Relaxed structures from a DFT study of an O vacancy near the interface of GeO2 on Ge(001)

They can include metastable forms and reference structures, such as a clean host or a free molecule. Learned potentials proposed many of the starting structures, and made any amorphous part.

A periodic cell (Ge124H6O62, charge -1, net moment 1 μB), relaxed in r2SCAN:
192
Lattice="11.3532 0 0 0 11.3532 0 0.4811 -0.3806 28.5721" pbc="T T T"
O 8.315 1.946 0.022
O 4.947 5.029 0.121
O 5.802 0.669 0.627
O 3.167 2.891 0.826
O 8.635 8.263 0.825
H 11.183 5.497 1.077
Ge 2.024 7.492 1.236
Ge 7.261 1.405 1.34
Ge 3.845 9.326 1.434
Ge 9.778 9.526 1.366
Ge 1.961 1.728 1.458
Ge 4.279 4.116 1.495
Ge 10.206 4.417 1.53
Ge 7.458 7.158 1.616
Ge 2.932 5.704 2.737
Ge 0.219 8.442 2.666
Ge 8.609 11.227 2.701
Ge 0.186 2.821 2.782
Ge 5.943 2.872 2.8
Ge 5.74 8.444 2.796
Ge 3.05 11.277 2.756
Ge 8.739 5.647 3.013
Ge 10.081 1.319 4.108
Ge 4.513 1.35 4.16
Ge 1.563 4.263 4.21
Ge 4.401 6.99 4.238
Ge 1.528 9.932 4.166
Ge 7.188 9.892 4.188
Ge 7.269 4.229 4.319
Ge 10.22 7.092 4.263
Ge 3.036 2.794 5.547
Ge 0.112 -0.049 5.609
Ge 8.709 2.742 5.61
Ge 2.974 8.479 5.58
Ge 8.684 8.495 5.582
Ge 5.854 -0.044 5.656
Ge 0.2 5.636 5.695
Ge 5.813 5.614 5.694
Ge 1.583 1.381 6.972
Ge 10.107 4.183 7.042
Ge 7.275 7.068 7.018
Ge 4.407 9.874 7.023
Ge 7.291 1.353 7.065
Ge 4.407 4.169 7.073
Ge 1.616 7.058 7.075
Ge 10.068 9.891 7.06
Ge 2.981 -0.049 8.406
Ge 0.189 2.773 8.445
Ge 8.67 5.62 8.421
Ge 5.846 8.463 8.447
Ge 8.678 -0.058 8.507
Ge 5.852 2.76 8.467
Ge 3.013 5.616 8.492
Ge 0.152 8.454 8.458
Ge 1.595 9.875 9.845
Ge 4.399 1.34 9.853
Ge 10.136 1.358 9.89
Ge 1.582 4.184 9.899
Ge 7.27 4.212 9.853
Ge 4.457 7.031 9.892
Ge 10.079 7.016 9.867
Ge 7.243 9.867 9.906
Ge 0.199 -0.093 11.29
Ge 5.777 -0.08 11.29
Ge 3.015 2.755 11.306
Ge 8.714 2.822 11.256
Ge 5.854 5.585 11.306
Ge 11.493 5.6 11.294
Ge 8.668 8.426 11.306
Ge 3.021 8.472 11.273
Ge 7.219 1.417 12.577
Ge 1.624 1.296 12.727
Ge 4.422 4.181 12.74
Ge 1.588 7.039 12.652
Ge 7.25 6.998 12.737
Ge 10.134 9.835 12.696
Ge 10.107 4.19 12.762
Ge 4.387 9.866 12.778
Ge 8.632 -0.015 13.904
Ge 5.861 2.744 14.132
Ge 11.564 2.708 14.109
Ge 2.958 5.621 14.094
Ge 5.793 8.394 14.149
Ge 11.584 8.411 14.149
Ge 8.688 5.628 14.185
Ge 2.989 -0.083 14.273
Ge 7.326 9.877 15.33
Ge 10.063 1.258 15.402
Ge 1.627 4.137 15.519
Ge 4.542 1.28 15.635
Ge 7.257 4.177 15.567
Ge 4.282 7.04 15.602
Ge 10.194 6.981 15.603
Ge 1.558 9.818 15.734
Ge 9.169 8.959 16.608
Ge 8.915 2.874 16.81
Ge 10.889 10.784 16.773
Ge 6.017 -0.223 16.908
Ge 3.359 3.036 16.903
Ge 11.345 5.259 16.941
Ge 5.637 5.47 16.87
Ge 2.962 8.42 17.244
O 10.07 4.094 17.317
O 4.48 4.279 17.526
H 6.897 0.632 17.814
O 6.417 6.437 18.139
O 8.399 8.841 18.208
O 8.407 2.121 18.335
O 2.604 2.362 18.348
H 0.559 5.57 18.303
O 10.783 0.154 18.404
Ge 4.708 9.707 18.394
O 2.055 7.423 18.457
O 10.681 7.495 19.282
O 3.952 11.044 19.264
O 6.696 3.856 19.563
O 5.527 8.721 19.625
O 1.101 9.713 19.65
Ge 6.354 7.182 19.732
Ge 9.196 8.355 19.694
Ge 0.978 7.965 19.755
Ge 8.186 2.95 19.859
Ge 2.585 2.866 20.025
Ge 11.068 10.744 19.951
O 9.599 3.889 20.179
O 1.039 3.592 20.282
O 3.795 4.09 20.3
O 7.957 7.391 20.433
O 9.708 9.797 20.552
Ge 5.457 4.373 20.713
Ge 3.933 0.163 20.938
O 5.546 6.108 20.855
O 11.468 0.659 21.038
O 2.796 1.476 21.05
O 7.97 1.866 21.211
Ge 10.967 3.834 21.265
O 5.547 0.678 21.354
O 1.383 7.478 21.36
O 10.958 5.438 21.84
O 3.457 10.161 21.902
Ge 6.494 1.892 22.166
O 5.835 3.518 22.193
O 10.807 2.753 22.627
O 5.642 8.386 22.648
Ge 11.235 1.063 22.723
Ge 0.466 6.681 22.684
Ge 4.347 9.421 23.217
O 9.996 0.028 23.331
O 10.593 7.591 23.472
O 3.503 2.633 23.591
O 1.781 6.052 23.683
O 7.686 6.47 23.713
O 1.278 0.886 23.764
O 6.847 1.502 23.811
H 3.931 3.453 23.869
Ge 6.137 7.149 23.854
O 4.673 6.086 23.992
O 3.095 8.543 24.066
O 4.894 10.785 24.187
Ge 3.14 6.832 24.448
Ge 2.193 2.114 24.616
O 7.823 10.347 24.634
Ge 6.433 0.047 24.692
Ge 9.385 6.931 24.794
O 10.329 5.242 24.899
Ge 9.408 -0.289 24.954
O 1.226 3.475 25.041
O 5.792 8.247 25.24
O 10.328 9.754 25.66
H 9.374 0.946 25.827
Ge 11.305 4.282 25.919
O 2.943 1.363 26.014
O 2.959 6.644 26.198
O 6.28 0.615 26.35
O 1.635 10.178 26.531
O 10.41 2.983 26.753
Ge 5.842 7.916 26.933
Ge 11.453 9.444 26.928
O 6.84 6.483 27.034
O 11.717 7.724 26.983
Ge 2.599 0.121 27.159
O 0.808 5.074 27.273
Ge 1.665 6.602 27.394
H 4.527 7.726 27.655
O 6.597 9.361 27.651
O 4.087 10.719 27.727
Ge 5.835 10.939 27.671
O 8.043 4.125 27.771
Ge 9.454 3.171 28.209
Ge 7.019 5.395 28.395
O 1.718 0.748 28.537
O 10.825 9.972 28.48

A periodic cell (Ge124H6O62), relaxed in r2SCAN:
192
Lattice="11.3532 0 0 0 11.3532 0 0.4811 -0.3806 28.5721" pbc="T T T"
O 4.807 5.089 0.126
O 5.943 0.124 0.422
O 3.103 2.876 0.81
H 11.04 5.383 0.944
O 8.677 8.158 0.879
Ge 7.14 1.214 1.185
Ge 2.021 7.424 1.306
Ge 1.881 1.722 1.426
Ge 3.831 9.187 1.44
Ge 9.807 9.449 1.389
Ge 4.23 4.091 1.476
Ge 10.091 4.337 1.525
Ge 7.411 7.089 1.614
Ge 2.973 11.188 2.641
Ge 8.577 11.181 2.64
Ge 5.87 2.734 2.688
Ge 0.197 8.359 2.712
Ge 0.122 2.78 2.785
Ge 2.908 5.632 2.785
Ge 5.71 8.366 2.815
Ge 8.67 5.581 3.017
Ge 4.434 1.258 4.09
Ge 10.035 1.254 4.089
Ge 1.502 4.211 4.221
Ge 1.515 9.872 4.154
Ge 7.158 9.85 4.157
Ge 7.206 4.097 4.25
Ge 4.384 6.922 4.264
Ge 10.164 7.015 4.27
Ge 2.987 2.716 5.516
Ge 8.663 2.671 5.591
Ge 2.952 8.423 5.585
Ge 8.641 8.446 5.566
Ge 11.438 11.24 5.584
Ge 5.808 11.262 5.617
Ge 5.787 5.508 5.667
Ge 0.15 5.58 5.71
Ge 1.546 1.317 6.961
Ge 7.243 1.294 7.047
Ge 10.059 4.116 7.035
Ge 7.243 6.99 6.99
Ge 4.386 9.823 7.013
Ge 10.038 9.832 7.041
Ge 4.366 4.092 7.051
Ge 1.58 7.006 7.072
Ge 2.955 -0.103 8.399
Ge 0.154 2.714 8.434
Ge 8.64 5.567 8.416
Ge 5.822 8.398 8.426
Ge 8.646 -0.112 8.485
Ge 5.818 2.705 8.458
Ge 2.984 5.554 8.474
Ge 11.475 8.406 8.453
Ge 7.237 4.162 9.846
Ge 1.568 9.825 9.841
Ge 4.372 1.288 9.85
Ge 10.101 1.304 9.88
Ge 1.553 4.127 9.886
Ge 4.429 6.975 9.876
Ge 10.054 6.966 9.861
Ge 7.22 9.809 9.889
Ge 5.761 -0.13 11.28
Ge 11.527 -0.136 11.283
Ge 2.991 2.708 11.303
Ge 8.687 2.777 11.252
Ge 5.829 5.541 11.302
Ge 11.474 5.551 11.283
Ge 3.001 8.42 11.264
Ge 8.649 8.383 11.3
Ge 7.193 1.375 12.581
Ge 1.571 6.987 12.645
Ge 1.603 1.247 12.726
Ge 4.399 4.138 12.738
Ge 7.232 6.957 12.729
Ge 10.111 9.799 12.694
Ge 10.091 4.145 12.755
Ge 4.373 9.818 12.768
Ge 8.614 -0.046 13.912
Ge 5.837 2.709 14.141
Ge 11.553 2.67 14.108
Ge 2.944 5.578 14.1
Ge 5.785 8.358 14.147
Ge 11.573 8.374 14.133
Ge 8.677 5.594 14.175
Ge 2.981 -0.13 14.268
Ge 7.306 9.847 15.34
Ge 10.05 1.232 15.41
Ge 1.619 4.089 15.53
Ge 4.516 1.242 15.648
Ge 7.244 4.154 15.564
Ge 4.278 7.004 15.6
Ge 10.183 6.956 15.588
Ge 1.555 9.766 15.725
Ge 9.172 8.942 16.594
Ge 8.914 2.874 16.804
Ge 10.903 10.759 16.763
Ge 3.344 2.993 16.942
Ge 11.342 5.241 16.921
Ge 5.625 5.443 16.884
Ge 6.006 11.11 16.928
Ge 2.966 8.373 17.249
O 10.046 4.109 17.327
O 4.506 4.214 17.534
H 6.891 0.616 17.831
O 6.345 6.449 18.176
O 8.421 8.826 18.212
H 0.562 5.525 18.288
O 10.864 0.121 18.411
O 8.447 2.208 18.388
O 2.625 2.348 18.436
O 2.088 7.302 18.446
Ge 4.688 9.697 18.43
O 10.663 7.386 19.333
O 3.941 11.023 19.344
O 6.764 4.009 19.628
O 1.158 9.573 19.587
Ge 0.981 7.841 19.703
Ge 9.222 8.352 19.685
O 5.524 8.739 19.684
Ge 6.359 7.204 19.755
Ge 8.27 3.116 19.861
Ge 11.189 10.675 19.924
Ge 2.683 2.888 20.094
O 9.672 4.087 20.251
O 3.806 4.22 20.257
O 1.119 3.561 20.448
O 7.965 7.435 20.458
O 9.809 9.767 20.549
Ge 5.46 4.441 20.738
Ge 4.089 0.147 21.003
O 0.455 0.48 21.039
O 5.592 6.173 20.969
O 3.12 1.596 21.197
O 8.052 2.004 21.186
Ge 11 3.772 21.348
O 1.36 7.344 21.334
O 5.742 0.584 21.394
O 3.675 10.126 22.002
Ge 6.59 1.923 22.123
O 5.695 3.441 22.162
O 11.113 5.172 22.361
O 10.586 2.499 22.457
Ge 11.399 0.971 22.665
Ge 0.617 6.629 22.754
O 6.01 8.523 22.925
O 7.84 6.039 23.115
O 10.371 -0.241 23.344
O 10.545 7.475 23.439
Ge 4.613 9.523 23.354
O 1.475 1.164 23.641
H 4.02 3.201 23.558
O 6.982 1.699 23.792
O 3.159 3.574 23.788
Ge 6.522 7.066 23.774
O 1.933 6.355 23.869
O 5.022 6.247 24.21
Ge 9.189 6.606 24.178
O 5.108 10.965 24.195
O 3.494 8.636 24.352
Ge 2.021 2.535 24.593
O 7.985 10.566 24.645
Ge 6.621 0.284 24.745
Ge 3.418 6.912 24.661
O 0.666 3.615 24.793
Ge 9.654 -0.316 24.949
O 7.845 7.627 24.959
O 9.855 5.492 25.34
H 9.827 0.969 25.737
O 10.257 9.6 25.755
O 2.735 1.836 26.028
Ge 11.09 4.422 26.012
O 3.215 6.514 26.345
O 1.426 10.618 26.309
O 6.319 0.838 26.37
O 0.788 7.867 26.737
O 6.009 9.377 26.651
O 10.241 3.111 26.802
Ge 7.52 8.274 26.936
Ge 11.567 9.493 26.897
Ge 2.454 0.46 27.059
O 6.507 6.712 27.107
O 0.792 5.182 27.187
Ge 1.816 6.616 27.429
Ge 5.68 10.917 27.402
O 3.95 -0.232 27.636
O 7.868 4.206 27.735
Ge 9.213 3.197 28.237
Ge 6.832 5.514 28.328
O 1.553 0.924 28.485
O 8.589 1.551 28.454
O 11.01 9.825 28.521
H 4.761 8.911 28.563

A periodic cell (Ge124H6O62), relaxed in r2SCAN:
192
Lattice="11.3532 0 0 0 11.3532 0 0.4811 -0.3806 28.5721" pbc="T T T"
H 4.367 9.292 0.048
O 4.897 5.115 0.155
O 5.83 0.449 0.507
O 8.67 8.241 0.747
O 3.199 2.869 0.785
H 11.16 5.384 0.976
Ge 7.229 1.267 1.269
Ge 2.068 7.433 1.313
Ge 2.033 1.669 1.416
Ge 9.825 9.48 1.36
Ge 4.299 4.091 1.485
Ge 10.204 4.338 1.541
Ge 3.896 9.178 1.485
Ge 7.506 7.141 1.597
Ge 0.219 2.736 2.749
Ge 5.956 2.787 2.737
Ge 0.236 8.389 2.691
Ge 3.088 11.192 2.703
Ge 8.613 11.161 2.683
Ge 2.957 5.628 2.783
Ge 5.778 8.351 2.835
Ge 8.764 5.612 3.002
Ge 4.532 1.28 4.131
Ge 10.097 1.256 4.085
Ge 1.564 4.186 4.211
Ge 7.206 9.837 4.196
Ge 1.561 9.889 4.157
Ge 7.283 4.159 4.271
Ge 4.434 6.912 4.272
Ge 10.237 7.038 4.277
Ge 3.052 2.723 5.533
Ge 8.73 2.693 5.586
Ge 2.999 8.428 5.582
Ge 8.7 8.444 5.589
Ge 0.136 11.253 5.596
Ge 5.842 5.529 5.696
Ge 0.214 5.574 5.699
Ge 5.874 11.266 5.653
Ge 1.594 1.332 6.971
Ge 10.113 4.133 7.04
Ge 7.29 7.01 7.017
Ge 4.424 9.832 7.023
Ge 7.311 1.313 7.055
Ge 4.421 4.102 7.067
Ge 1.631 7.005 7.072
Ge 10.09 9.844 7.053
Ge 2.994 -0.092 8.407
Ge 0.199 2.729 8.445
Ge 8.685 5.575 8.425
Ge 5.86 8.416 8.443
Ge 8.698 -0.098 8.498
Ge 5.869 2.711 8.468
Ge 3.031 5.564 8.486
Ge 0.168 8.408 8.455
Ge 1.604 9.835 9.844
Ge 4.411 1.299 9.856
Ge 10.142 1.322 9.893
Ge 1.593 4.141 9.898
Ge 7.277 4.175 9.854
Ge 4.465 6.991 9.889
Ge 10.09 6.979 9.869
Ge 7.255 9.832 9.9
Ge 0.21 -0.126 11.287
Ge 5.789 -0.116 11.295
Ge 3.03 2.719 11.312
Ge 8.714 2.789 11.261
Ge 5.861 5.552 11.307
Ge 11.507 5.566 11.291
Ge 3.032 8.438 11.272
Ge 8.676 8.395 11.305
Ge 7.208 1.399 12.593
Ge 1.596 7.01 12.65
Ge 1.638 1.256 12.731
Ge 4.43 4.156 12.749
Ge 7.247 6.975 12.737
Ge 10.137 9.814 12.693
Ge 10.113 4.163 12.756
Ge 4.394 9.836 12.785
Ge 8.635 -0.031 13.901
Ge 11.579 2.684 14.094
Ge 2.973 5.605 14.098
Ge 11.588 8.388 14.137
Ge 5.85 2.726 14.167
Ge 8.689 5.608 14.175
Ge 5.791 8.369 14.165
Ge 3 -0.118 14.295
Ge 7.321 9.868 15.328
Ge 10.074 1.248 15.387
Ge 1.631 4.121 15.504
Ge 7.263 4.178 15.581
Ge 4.275 7.02 15.639
Ge 10.186 6.973 15.583
Ge 4.517 1.269 15.685
Ge 1.558 9.768 15.745
Ge 9.171 8.956 16.592
Ge 8.953 2.889 16.785
Ge 10.901 10.772 16.75
Ge 11.36 5.268 16.905
Ge 5.641 5.463 16.909
Ge 6.024 11.123 16.921
Ge 3.322 3.043 16.954
O 10.098 4.104 17.333
Ge 2.938 8.382 17.311
O 4.502 4.246 17.544
H 6.906 0.609 17.844
O 6.362 6.45 18.21
O 8.397 8.845 18.198
O 8.479 2.164 18.335
H 0.598 5.616 18.251
O 10.849 0.158 18.381
O 2.475 2.529 18.429
Ge 4.687 9.721 18.404
O 2.094 7.393 18.607
O 3.935 11.093 19.249
O 10.657 7.483 19.337
O 6.765 3.924 19.566
Ge 9.193 8.411 19.689
O 5.491 8.753 19.667
O 1.125 9.687 19.702
Ge 8.269 3.031 19.828
Ge 6.35 7.233 19.78
Ge 0.943 7.953 19.822
Ge 11.118 10.77 19.933
Ge 2.612 3.002 20.107
O 9.66 4.005 20.218
O 3.858 4.21 20.288
O 7.952 7.49 20.478
O 9.736 9.852 20.534
O 1.138 3.781 20.602
Ge 5.522 4.41 20.725
Ge 3.975 0.234 20.912
O 11.6 0.681 20.997
O 5.666 6.134 20.978
O 2.93 1.609 21.105
O 8.047 1.889 21.129
O 5.62 0.653 21.334
Ge 10.942 3.86 21.399
O 1.179 7.504 21.497
O 3.464 10.247 21.899
Ge 6.586 1.891 22.089
O 5.88 3.493 22.173
O 10.839 5.339 22.286
O 5.621 8.4 22.544
O 10.614 2.636 22.599
Ge 11.325 1.045 22.684
Ge 11.69 6.733 22.846
Ge 4.396 9.507 23.171
O 10.305 -0.203 23.316
O 3.352 3.081 23.647
O 10.354 7.607 23.627
O 1.399 1.08 23.685
O 7.031 1.501 23.715
O 7.658 6.412 23.653
Ge 6.061 7.152 23.727
O 4.594 6.147 23.939
O 1.616 6.332 23.98
H 3.868 3.789 24.052
O 3.209 8.666 24.139
O 5.049 10.83 24.113
O 7.971 10.312 24.512
Ge 6.606 0.062 24.595
Ge 2.095 2.381 24.624
Ge 3.145 6.974 24.572
Ge 9.105 6.886 24.693
O 0.868 3.604 24.884
Ge 9.563 11.002 24.898
O 6.045 8.205 25.145
O 9.927 5.442 25.337
H 9.534 0.953 25.667
O 10.259 9.672 25.806
O 2.841 1.642 26.033
Ge 11.173 4.404 26.023
O 6.515 0.59 26.259
O 3.112 6.723 26.307
Ge 7.345 7.982 26.308
O 1.585 10.396 26.327
O 10.336 3.064 26.799
Ge 11.564 9.514 26.949
Ge 2.706 0.204 27.007
O 6.762 6.475 27.029
O 0.538 7.806 26.953
O 0.86 5.149 27.232
O 4.226 10.724 27.314
O 6.99 9.341 27.409
Ge 1.773 6.65 27.463
Ge 5.987 10.811 27.474
O 7.918 4.035 27.869
Ge 9.363 3.125 28.269
Ge 6.984 5.422 28.404
O 1.878 0.627 28.488
O 8.774 1.476 28.545
O 10.984 9.968 28.538

A periodic cell (Ge124H6O62), relaxed in r2SCAN:
192
Lattice="11.3532 0 0 0 11.3532 0 0.4811 -0.3806 28.5721" pbc="T T T"
H 4.37 9.282 0.049
O 4.961 4.819 0.1
O 5.687 0.676 0.567
O 3.12 2.834 0.845
O 8.622 8.173 0.813
H 11.125 5.414 1.01
Ge 7.174 1.353 1.27
Ge 2.07 7.422 1.293
Ge 9.794 9.415 1.337
Ge 1.927 1.66 1.46
Ge 4.28 4.011 1.51
Ge 10.164 4.349 1.534
Ge 3.871 9.175 1.473
Ge 7.417 7.068 1.598
Ge 8.587 11.169 2.603
Ge 0.208 8.354 2.678
Ge 3.035 11.171 2.687
Ge 0.159 2.756 2.784
Ge 5.923 2.777 2.823
Ge 2.957 5.616 2.758
Ge 5.74 8.342 2.834
Ge 8.709 5.59 3.01
Ge 10.042 1.246 4.075
Ge 4.478 1.25 4.141
Ge 1.527 9.866 4.148
Ge 1.545 4.2 4.206
Ge 7.187 9.845 4.151
Ge 7.252 4.159 4.318
Ge 4.402 6.911 4.273
Ge 10.201 7.015 4.267
Ge 3.017 2.719 5.531
Ge 8.695 2.676 5.6
Ge 2.964 8.418 5.581
Ge 8.674 8.451 5.562
Ge 0.097 11.242 5.576
Ge 5.848 11.246 5.64
Ge 5.807 5.541 5.71
Ge 0.189 5.574 5.699
Ge 1.557 1.324 6.959
Ge 10.091 4.124 7.035
Ge 7.266 7.023 7.007
Ge 4.4 9.819 7.014
Ge 10.059 9.841 7.042
Ge 7.27 1.302 7.054
Ge 4.387 4.101 7.066
Ge 1.599 7.008 7.073
Ge 2.972 -0.093 8.39
Ge 0.173 2.723 8.44
Ge 8.662 5.579 8.41
Ge 5.836 8.416 8.441
Ge 11.493 8.413 8.449
Ge 8.669 -0.102 8.491
Ge 5.84 2.712 8.462
Ge 3.001 5.568 8.482
Ge 4.384 1.301 9.845
Ge 7.253 4.18 9.842
Ge 1.581 9.841 9.832
Ge 10.111 1.322 9.888
Ge 1.567 4.143 9.886
Ge 4.442 6.992 9.884
Ge 10.067 6.98 9.858
Ge 7.232 9.83 9.893
Ge 0.19 -0.117 11.278
Ge 5.772 -0.109 11.281
Ge 3.01 2.73 11.294
Ge 8.688 2.796 11.255
Ge 5.842 5.556 11.302
Ge 11.48 5.563 11.279
Ge 3.009 8.446 11.262
Ge 8.658 8.397 11.293
Ge 7.184 1.405 12.588
Ge 1.572 7.008 12.629
Ge 1.615 1.284 12.71
Ge 4.41 4.158 12.739
Ge 7.24 6.976 12.726
Ge 10.116 9.821 12.678
Ge 10.089 4.167 12.756
Ge 4.378 9.851 12.766
Ge 8.628 -0.011 13.893
Ge 11.56 2.697 14.097
Ge 2.948 5.606 14.082
Ge 5.789 8.383 14.131
Ge 11.563 8.385 14.111
Ge 5.823 2.729 14.167
Ge 8.668 5.607 14.184
Ge 2.992 -0.071 14.256
Ge 7.304 9.889 15.305
Ge 10.066 1.257 15.402
Ge 1.609 4.136 15.512
Ge 7.24 4.162 15.586
Ge 4.288 7.022 15.579
Ge 10.172 6.979 15.585
Ge 1.552 9.812 15.649
Ge 4.484 1.296 15.704
Ge 9.15 8.968 16.566
Ge 10.906 10.755 16.73
Ge 8.943 2.894 16.811
Ge 6.029 -0.196 16.907
Ge 11.34 5.28 16.922
Ge 5.614 5.457 16.89
Ge 3.276 3.072 17
Ge 2.982 8.467 17.148
O 10.065 4.13 17.364
O 4.45 4.29 17.588
H 6.924 0.649 17.812
O 6.404 6.444 18.149
O 8.365 8.885 18.173
H 0.57 5.589 18.285
O 1.994 7.504 18.341
O 10.948 0.081 18.387
O 8.54 2.154 18.386
Ge 4.7 9.739 18.37
O 2.372 2.598 18.47
O 10.638 7.53 19.316
O 3.907 11.055 19.263
O 6.734 3.887 19.559
O 5.484 8.735 19.619
Ge 6.34 7.215 19.722
Ge 0.96 7.956 19.669
Ge 9.155 8.438 19.656
Ge 8.236 3.013 19.862
O 1.113 9.663 19.991
Ge 11.089 10.76 19.979
Ge 2.561 2.935 20.174
O 9.596 4.042 20.333
O 3.825 4.11 20.374
O 7.951 7.451 20.424
O 9.666 9.873 20.525
Ge 5.498 4.393 20.727
O 1.122 3.76 20.794
Ge 3.973 0.171 20.935
O 5.6 6.124 20.881
O 11.436 0.756 20.999
O 2.816 1.474 21.091
O 1.464 7.081 21.107
O 8.04 1.89 21.181
O 5.584 0.75 21.287
Ge 10.878 3.771 21.472
O 3.623 10.124 21.906
Ge 6.565 1.91 22.136
O 5.937 3.55 22.195
O 10.85 5.327 22.435
O 5.887 8.36 22.524
Ge 0.828 6.634 22.644
Ge 11.267 1.016 22.725
O 10.537 2.62 22.721
Ge 4.61 9.406 23.168
O 10.253 -0.226 23.34
O 8.024 6.386 23.405
O 10.865 7.549 23.431
O 1.389 1.042 23.644
O 3.459 2.904 23.591
O 2.1 6.077 23.658
O 6.963 1.553 23.772
Ge 9.711 6.24 23.786
Ge 6.419 7.175 23.757
O 5.019 6.054 23.921
H 4.088 3.481 24.042
O 3.438 8.479 24.092
O 5.113 10.783 24.11
Ge 3.512 6.783 24.517
Ge 2.15 2.312 24.576
O 7.974 10.43 24.644
Ge 6.588 0.123 24.709
O 0.973 3.594 24.794
Ge 9.615 10.951 24.977
O 6.391 8.186 25.128
O 10.081 5.334 25.201
O 10.318 9.516 25.677
H 9.761 0.859 25.806
Ge 11.299 4.299 26.003
O 2.784 1.69 26.07
O 3.253 6.411 26.199
O 6.308 0.716 26.316
O 1.467 10.522 26.3
Ge 7.486 8.017 26.632
O 0.847 7.778 26.673
O 10.391 3.027 26.782
Ge 11.597 9.395 26.847
Ge 2.539 0.295 27.089
O 0.9 5.121 27.211
O 6.376 6.59 27.182
Ge 1.923 6.574 27.375
O 6.589 9.428 27.505
O 4.029 10.863 27.521
Ge 5.797 10.946 27.568
O 8.081 4.297 27.652
Ge 9.34 3.215 28.211
Ge 6.884 5.422 28.337
O 1.655 0.761 28.523
O 8.637 1.613 28.501
O 11.015 9.742 28.457
